Relaxed surfaces of MoPt2 (P2/m)

Miller indices refer to the conventional cell with roughly a = 4.9 Å, b = 2.8 Å, c = 13.7 Å, beta = 97.3°. A slab's termination, or an adsorbate's site, needn't be the most stable one. Unless it was free, the lattice is the bulk crystal's, which may come from another functional.

A (001) slab (4 Mo and 8 Pt atoms), relaxed in RPBE:
12
Lattice="2.7878 0 0 0 4.943 0 0 0 25.8898" pbc="T T F"
Pt 1.394 1.684 7.31
Pt 0 4.212 7.279
Mo 0 0.809 9.518
Pt 1.394 3.309 9.658
Pt 1.394 1.643 11.806
Mo 0 4.143 11.803
Mo 0 0.8 14.087
Pt 1.394 3.3 14.084
Pt 1.394 1.634 16.232
Mo 0 4.134 16.372
Pt 0 0.731 18.611
Pt 1.394 3.259 18.58

A (001) slab with H added as an adsorbate (1 H, 8 Mo and 16 Pt atoms), relaxed in RPBE with the first 16 atoms held:
25
Lattice="-5.5756 0 0 -2.7878 -4.943 0 0 0 25.8898" pbc="T T F"
Pt -5.576 -0.731 6.029
Pt -2.788 -0.731 6.029
Pt -6.97 -3.259 6.06
Pt -4.182 -3.259 6.06
Mo -5.576 -4.134 8.268
Mo -2.788 -4.134 8.268
Pt -4.182 -1.634 8.408
Pt -1.394 -1.634 8.408
Pt -6.97 -3.3 10.556
Pt -4.182 -3.3 10.556
Mo -5.576 -0.8 10.553
Mo -2.788 -0.8 10.553
Mo -5.576 -4.143 12.837
Mo -2.788 -4.143 12.837
Pt -4.182 -1.643 12.834
Pt -1.394 -1.643 12.834
Pt -6.97 -3.311 14.983
Pt -4.182 -3.306 14.999
Mo -5.582 -0.804 15.104
Mo -2.781 -0.804 15.104
Pt -4.182 -1.695 17.332
Pt -1.394 -1.659 17.305
Pt -5.551 -4.168 17.379
Pt -2.812 -4.168 17.379
H -4.182 -0.038 18.241

A (001) slab with H added as an adsorbate (1 H, 8 Mo and 16 Pt atoms), relaxed in RPBE with the first 16 atoms held:
25
Lattice="-5.5756 0 0 -2.7878 -4.943 0 0 0 25.8898" pbc="T T F"
Pt -5.576 -0.731 6.029
Pt -2.788 -0.731 6.029
Pt -6.97 -3.259 6.06
Pt -4.182 -3.259 6.06
Mo -5.576 -4.134 8.268
Mo -2.788 -4.134 8.268
Pt -4.182 -1.634 8.408
Pt -1.394 -1.634 8.408
Pt -6.97 -3.3 10.556
Pt -4.182 -3.3 10.556
Mo -5.576 -0.8 10.553
Mo -2.788 -0.8 10.553
Mo -5.576 -4.143 12.837
Mo -2.788 -4.143 12.837
Pt -4.182 -1.643 12.834
Pt -1.394 -1.643 12.834
Pt -6.967 -3.3 14.988
Pt -4.185 -3.3 14.988
Mo -5.576 -0.799 15.101
Mo -2.788 -0.785 15.104
Pt -5.576 -4.214 17.327
Pt -4.167 -1.718 17.342
Pt -1.409 -1.718 17.342
Pt -2.788 -4.179 17.399
H -5.576 -0.778 18.256

A (001) slab with H added as an adsorbate (1 H, 8 Mo and 16 Pt atoms), relaxed in RPBE with the first 16 atoms held:
25
Lattice="-5.5756 0 0 -2.7878 -4.943 0 0 0 25.8898" pbc="T T F"
Pt -5.576 -0.731 6.029
Pt -2.788 -0.731 6.029
Pt -6.97 -3.259 6.06
Pt -4.182 -3.259 6.06
Mo -5.576 -4.134 8.268
Mo -2.788 -4.134 8.268
Pt -4.182 -1.634 8.408
Pt -1.394 -1.634 8.408
Pt -6.97 -3.3 10.556
Pt -4.182 -3.3 10.556
Mo -5.576 -0.8 10.553
Mo -2.788 -0.8 10.553
Mo -5.576 -4.143 12.837
Mo -2.788 -4.143 12.837
Pt -4.182 -1.643 12.834
Pt -1.394 -1.643 12.834
Pt -6.969 -3.31 15.003
Pt -4.182 -3.31 15.003
Mo -5.576 -0.839 15.086
Mo -2.788 -0.799 15.114
Pt -4.185 -1.63 17.309
Pt -1.39 -1.63 17.309
Pt -5.576 -4.161 17.353
Pt -2.788 -4.109 17.406
H -2.788 -4.37 18.951

A (001) slab with OH added as an adsorbate (1 H, 8 Mo, 1 O and 16 Pt atoms), relaxed in RPBE with the first 16 atoms held:
26
Lattice="-5.5756 0 0 -2.7878 -4.943 0 0 0 25.8898" pbc="T T F"
Pt -5.576 -0.731 6.029
Pt -2.788 -0.731 6.029
Pt -6.97 -3.259 6.06
Pt -4.182 -3.259 6.06
Mo -5.576 -4.134 8.268
Mo -2.788 -4.134 8.268
Pt -4.182 -1.634 8.408
Pt -1.394 -1.634 8.408
Pt -6.97 -3.3 10.556
Pt -4.182 -3.3 10.556
Mo -5.576 -0.8 10.553
Mo -2.788 -0.8 10.553
Mo -5.576 -4.143 12.837
Mo -2.788 -4.143 12.837
Pt -4.182 -1.643 12.834
Pt -1.394 -1.643 12.834
Pt -6.97 -3.299 15.014
Pt -4.183 -3.313 14.98
Mo -5.59 -0.805 15.133
Mo -2.772 -0.805 15.133
Pt -5.573 -4.231 17.336
Pt -2.793 -4.231 17.336
Pt -4.183 -1.691 17.32
Pt -1.396 -1.74 17.349
O -1.396 -1.965 19.387
H -1.41 -1.077 19.787

A (001) slab with OH added as an adsorbate (1 H, 8 Mo, 1 O and 16 Pt atoms), relaxed in RPBE with the first 16 atoms held:
26
Lattice="-5.5756 0 0 -2.7878 -4.943 0 0 0 25.8898" pbc="T T F"
Pt -5.576 -0.731 6.029
Pt -2.788 -0.731 6.029
Pt -6.97 -3.259 6.06
Pt -4.182 -3.259 6.06
Mo -5.576 -4.134 8.268
Mo -2.788 -4.134 8.268
Pt -4.182 -1.634 8.408
Pt -1.394 -1.634 8.408
Pt -6.97 -3.3 10.556
Pt -4.182 -3.3 10.556
Mo -5.576 -0.8 10.553
Mo -2.788 -0.8 10.553
Mo -5.576 -4.143 12.837
Mo -2.788 -4.143 12.837
Pt -4.182 -1.643 12.834
Pt -1.394 -1.643 12.834
Pt -6.989 -3.324 15.002
Pt -4.165 -3.325 14.998
Mo -5.565 -0.847 15.127
Mo -2.78 -0.811 15.115
Pt -5.548 -4.227 17.34
Pt -4.164 -1.688 17.299
Pt -1.367 -1.684 17.3
Pt -2.75 -4.172 17.399
O -2.895 -4.189 19.434
H -7.58 -4.387 19.778

A (001) slab with OH added as an adsorbate (1 H, 8 Mo, 1 O and 16 Pt atoms), relaxed in RPBE with the first 16 atoms held:
26
Lattice="-5.5756 0 0 -2.7878 -4.943 0 0 0 25.8898" pbc="T T F"
Pt -5.576 -0.731 6.029
Pt -2.788 -0.731 6.029
Pt -6.97 -3.259 6.06
Pt -4.182 -3.259 6.06
Mo -5.576 -4.134 8.268
Mo -2.788 -4.134 8.268
Pt -4.182 -1.634 8.408
Pt -1.394 -1.634 8.408
Pt -6.97 -3.3 10.556
Pt -4.182 -3.3 10.556
Mo -5.576 -0.8 10.553
Mo -2.788 -0.8 10.553
Mo -5.576 -4.143 12.837
Mo -2.788 -4.143 12.837
Pt -4.182 -1.643 12.834
Pt -1.394 -1.643 12.834
Pt -6.972 -3.323 14.987
Pt -4.179 -3.323 14.987
Mo -2.788 -0.808 15.131
Mo -5.576 -0.849 15.213
Pt -5.576 -4.197 17.338
Pt -4.17 -1.682 17.337
Pt -1.405 -1.682 17.337
Pt -2.788 -4.235 17.381
O -2.788 -2.568 19.051
H -2.788 -2.567 20.024
